Relaxed structures from a DFT study of Mo at the (11-23)[1-100] symmetric tilt grain boundary in hcp Ru

They can include metastable forms and reference structures, such as a clean host or a free molecule. Learned potentials proposed many of the starting structures, and made any amorphous part.

A slab (1 Mo and 155 Ru atoms, net moment 1.2 μB), relaxed in r2SCAN with the first 21 atoms held:
156
Lattice="7.0255 -5.8839 0 7.0255 5.8839 0 0 0 37.92" pbc="T T F"
Ru 7.97 -4.627 17.519
Ru 5.629 1.257 17.519
Ru 10.313 1.257 17.519
Ru 7.13 -2.144 17.993
Ru 4.789 3.74 17.993
Ru 9.473 3.74 17.993
Ru 3.472 0.247 18.628
Ru 8.156 0.247 18.628
Ru 12.84 0.247 18.628
Ru 4.683 -3.158 19.201
Ru 9.366 -3.158 19.201
Ru 7.024 2.726 19.201
Ru 1.205 0.25 19.782
Ru 5.889 0.25 19.782
Ru 10.573 0.25 19.782
Ru 6.915 -2.14 20.409
Ru 4.573 3.744 20.409
Ru 9.257 3.744 20.409
Ru 6.074 -4.626 20.891
Ru 3.732 1.258 20.891
Ru 8.415 1.258 20.891
Mo 7.249 -2.673 6.519
Ru 4.849 3.122 6.493
Ru 9.529 3.115 6.495
Ru 3.274 -0.3 6.939
Ru 8.001 -0.31 6.9
Ru 12.638 -0.318 6.941
Ru 9.555 -3.681 7.348
Ru 4.859 -3.703 7.353
Ru 7.215 2.212 7.361
Ru 5.599 -1.233 7.784
Ru 10.278 -1.214 7.77
Ru 7.948 4.674 7.773
Ru 7.205 -4.614 8.228
Ru 4.896 1.259 8.256
Ru 9.553 1.282 8.283
Ru 7.989 -2.157 8.805
Ru 3.308 -2.147 8.789
Ru 5.647 3.719 8.799
Ru 2.5 0.329 9.249
Ru 7.186 0.325 9.239
Ru 11.866 0.319 9.253
Ru 5.632 -3.087 9.734
Ru 10.321 -3.076 9.741
Ru 7.974 2.809 9.742
Ru 4.872 -0.605 10.247
Ru 9.555 -0.597 10.244
Ru 7.205 5.277 10.242
Ru 7.97 -4.013 10.74
Ru 5.632 1.867 10.744
Ru 10.317 1.871 10.751
Ru 2.512 -1.546 11.227
Ru 7.186 -1.539 11.237
Ru 11.876 -1.548 11.229
Ru 3.295 0.929 11.7
Ru 7.981 0.931 11.701
Ru 12.668 0.924 11.703
Ru 4.857 -2.476 12.199
Ru 9.538 -2.476 12.197
Ru 7.198 3.409 12.192
Ru 0.956 0.009 12.697
Ru 5.639 0.013 12.699
Ru 10.324 0.012 12.701
Ru 7.193 -3.4 13.188
Ru 4.849 2.481 13.187
Ru 9.535 2.482 13.185
Ru 3.293 -0.926 13.672
Ru 7.979 -0.926 13.674
Ru 12.662 -0.925 13.672
Ru 2.52 1.545 14.16
Ru 7.203 1.544 14.164
Ru 11.887 1.545 14.162
Ru 5.639 -1.874 14.659
Ru 10.322 -1.874 14.659
Ru 7.98 4.01 14.657
Ru 7.189 -5.271 15.129
Ru 4.847 0.612 15.128
Ru 9.53 0.611 15.128
Ru 7.988 -2.78 15.605
Ru 5.646 3.104 15.606
Ru 10.329 3.105 15.606
Ru 2.512 -0.327 16.123
Ru 7.196 -0.327 16.122
Ru 11.88 -0.327 16.123
Ru 5.647 -3.753 16.641
Ru 3.305 2.131 16.642
Ru 7.989 2.131 16.642
Ru 4.847 -1.286 17.17
Ru 9.532 -1.286 17.17
Ru 7.19 4.598 17.171
Ru 4.514 -1.284 21.236
Ru 9.197 -1.284 21.236
Ru 6.855 4.6 21.236
Ru 8.396 -3.751 21.764
Ru 6.054 2.133 21.764
Ru 10.738 2.133 21.764
Ru 2.165 -0.325 22.285
Ru 6.849 -0.325 22.285
Ru 11.532 -0.325 22.285
Ru 6.061 -2.779 22.797
Ru 3.719 3.105 22.797
Ru 8.402 3.105 22.797
Ru 6.857 -5.274 23.284
Ru 4.515 0.61 23.284
Ru 9.199 0.61 23.284
Ru 3.724 -1.869 23.748
Ru 8.408 -1.869 23.748
Ru 6.066 4.015 23.748
Ru 2.16 1.55 24.238
Ru 6.844 1.55 24.238
Ru 11.527 1.55 24.238
Ru 1.384 -0.917 24.731
Ru 6.068 -0.917 24.731
Ru 10.752 -0.917 24.731
Ru 6.853 -3.392 25.218
Ru 4.511 2.492 25.218
Ru 9.194 2.492 25.218
Ru 3.724 0.007 25.717
Ru 8.407 0.007 25.717
Ru 13.091 0.007 25.717
Ru 4.51 -2.477 26.213
Ru 9.194 -2.477 26.213
Ru 6.852 3.407 26.213
Ru 1.381 0.932 26.687
Ru 6.065 0.932 26.687
Ru 10.749 0.932 26.687
Ru 2.16 -1.534 27.176
Ru 6.843 -1.534 27.176
Ru 11.527 -1.534 27.176
Ru 6.079 -4.006 27.674
Ru 3.737 1.878 27.674
Ru 8.421 1.878 27.674
Ru 4.506 -0.596 28.173
Ru 9.189 -0.596 28.173
Ru 6.848 5.287 28.173
Ru 3.713 -3.075 28.661
Ru 8.397 -3.075 28.661
Ru 6.055 2.809 28.661
Ru 2.178 0.325 29.123
Ru 6.861 0.325 29.123
Ru 11.545 0.325 29.123
Ru 6.091 -2.137 29.664
Ru 10.775 -2.137 29.664
Ru 8.433 3.747 29.664
Ru 6.817 -4.616 30.136
Ru 4.475 1.268 30.136
Ru 9.159 1.268 30.136
Ru 3.74 -1.195 30.556
Ru 8.424 -1.195 30.556
Ru 6.082 4.689 30.556
Ru 4.489 -3.706 30.973
Ru 9.173 -3.706 30.973
Ru 6.831 2.178 30.973
Ru 1.385 -0.274 31.426
Ru 6.068 -0.274 31.426
Ru 10.752 -0.274 31.426

A slab (1 Mo and 156 Ru atoms, net moment 2.1 μB), relaxed in r2SCAN with the first 21 atoms held:
157
Lattice="7.0255 -5.8839 0 7.0255 5.8839 0 0 0 37.92" pbc="T T F"
Ru 7.97 -4.627 17.519
Ru 5.629 1.257 17.519
Ru 10.313 1.257 17.519
Ru 7.13 -2.144 17.993
Ru 4.789 3.74 17.993
Ru 9.473 3.74 17.993
Ru 3.472 0.247 18.628
Ru 8.156 0.247 18.628
Ru 12.84 0.247 18.628
Ru 4.683 -3.158 19.201
Ru 9.366 -3.158 19.201
Ru 7.024 2.726 19.201
Ru 1.205 0.25 19.782
Ru 5.889 0.25 19.782
Ru 10.573 0.25 19.782
Ru 6.915 -2.14 20.409
Ru 4.573 3.744 20.409
Ru 9.257 3.744 20.409
Ru 6.074 -4.626 20.891
Ru 3.732 1.258 20.891
Ru 8.415 1.258 20.891
Mo 7.921 -5.118 6.031
Ru 7.171 -2.772 6.437
Ru 4.856 3.149 6.492
Ru 9.546 3.066 6.464
Ru 3.256 -0.31 6.918
Ru 7.959 -0.306 6.927
Ru 12.689 -0.331 6.886
Ru 4.877 -3.674 7.335
Ru 9.567 -3.711 7.305
Ru 7.205 2.201 7.366
Ru 7.981 4.678 7.741
Ru 5.622 -1.2 7.81
Ru 10.249 -1.219 7.768
Ru 4.869 1.262 8.235
Ru 7.181 -4.634 8.318
Ru 9.556 1.275 8.285
Ru 3.301 -2.165 8.762
Ru 7.99 -2.155 8.779
Ru 5.645 3.732 8.79
Ru 2.516 0.315 9.25
Ru 7.187 0.323 9.248
Ru 11.869 0.336 9.236
Ru 5.62 -3.055 9.744
Ru 10.315 -3.07 9.751
Ru 7.976 2.793 9.761
Ru 4.856 -0.591 10.25
Ru 9.544 -0.611 10.237
Ru 7.209 5.275 10.245
Ru 5.63 1.869 10.739
Ru 10.321 1.865 10.74
Ru 7.988 -4.01 10.761
Ru 2.508 -1.547 11.222
Ru 7.197 -1.543 11.231
Ru 11.881 -1.542 11.22
Ru 3.295 0.931 11.704
Ru 7.979 0.93 11.701
Ru 12.666 0.928 11.697
Ru 4.855 -2.473 12.201
Ru 9.541 -2.464 12.21
Ru 7.196 3.4 12.2
Ru 0.955 0.009 12.7
Ru 5.637 0.009 12.693
Ru 10.327 0.01 12.694
Ru 7.191 -3.402 13.189
Ru 4.851 2.485 13.187
Ru 9.533 2.48 13.185
Ru 3.291 -0.926 13.67
Ru 7.979 -0.929 13.671
Ru 12.661 -0.925 13.668
Ru 2.52 1.546 14.165
Ru 7.205 1.542 14.161
Ru 11.888 1.546 14.161
Ru 5.638 -1.872 14.659
Ru 10.323 -1.873 14.663
Ru 7.98 4.015 14.665
Ru 7.188 -5.274 15.126
Ru 4.846 0.611 15.126
Ru 9.53 0.613 15.126
Ru 7.987 -2.78 15.608
Ru 5.647 3.104 15.607
Ru 10.33 3.107 15.607
Ru 2.513 -0.327 16.121
Ru 7.197 -0.326 16.122
Ru 11.881 -0.326 16.123
Ru 5.647 -3.753 16.641
Ru 3.306 2.131 16.642
Ru 7.989 2.132 16.643
Ru 4.849 -1.285 17.171
Ru 9.532 -1.285 17.173
Ru 7.189 4.596 17.171
Ru 4.514 -1.284 21.235
Ru 9.197 -1.284 21.235
Ru 6.855 4.6 21.236
Ru 8.397 -3.751 21.764
Ru 6.054 2.133 21.764
Ru 10.738 2.133 21.764
Ru 2.165 -0.325 22.285
Ru 6.849 -0.324 22.285
Ru 11.533 -0.325 22.285
Ru 6.061 -2.779 22.797
Ru 3.718 3.105 22.797
Ru 8.402 3.105 22.797
Ru 6.857 -5.274 23.283
Ru 4.515 0.61 23.284
Ru 9.199 0.61 23.283
Ru 3.724 -1.869 23.748
Ru 8.408 -1.869 23.748
Ru 6.066 4.015 23.748
Ru 2.16 1.55 24.238
Ru 6.844 1.55 24.238
Ru 11.527 1.55 24.238
Ru 1.385 -0.917 24.731
Ru 6.068 -0.917 24.731
Ru 10.752 -0.917 24.731
Ru 6.853 -3.392 25.218
Ru 4.511 2.492 25.218
Ru 9.195 2.492 25.218
Ru 3.724 0.007 25.717
Ru 8.407 0.007 25.717
Ru 13.091 0.007 25.717
Ru 4.51 -2.477 26.213
Ru 9.194 -2.477 26.212
Ru 6.852 3.407 26.213
Ru 1.381 0.932 26.687
Ru 6.065 0.932 26.687
Ru 10.748 0.932 26.687
Ru 2.16 -1.534 27.176
Ru 6.843 -1.534 27.176
Ru 11.527 -1.534 27.176
Ru 6.079 -4.006 27.674
Ru 3.737 1.878 27.674
Ru 8.421 1.878 27.674
Ru 4.506 -0.597 28.173
Ru 9.189 -0.596 28.173
Ru 6.848 5.287 28.172
Ru 3.713 -3.075 28.661
Ru 8.397 -3.075 28.661
Ru 6.055 2.809 28.661
Ru 2.178 0.325 29.123
Ru 6.861 0.325 29.123
Ru 11.545 0.325 29.123
Ru 6.091 -2.137 29.664
Ru 10.775 -2.137 29.663
Ru 8.433 3.747 29.664
Ru 6.817 -4.616 30.136
Ru 4.475 1.268 30.136
Ru 9.159 1.268 30.136
Ru 3.74 -1.195 30.556
Ru 8.424 -1.195 30.556
Ru 6.082 4.689 30.556
Ru 4.489 -3.706 30.973
Ru 9.173 -3.706 30.973
Ru 6.831 2.178 30.973
Ru 1.385 -0.274 31.426
Ru 6.068 -0.274 31.426
Ru 10.752 -0.274 31.426
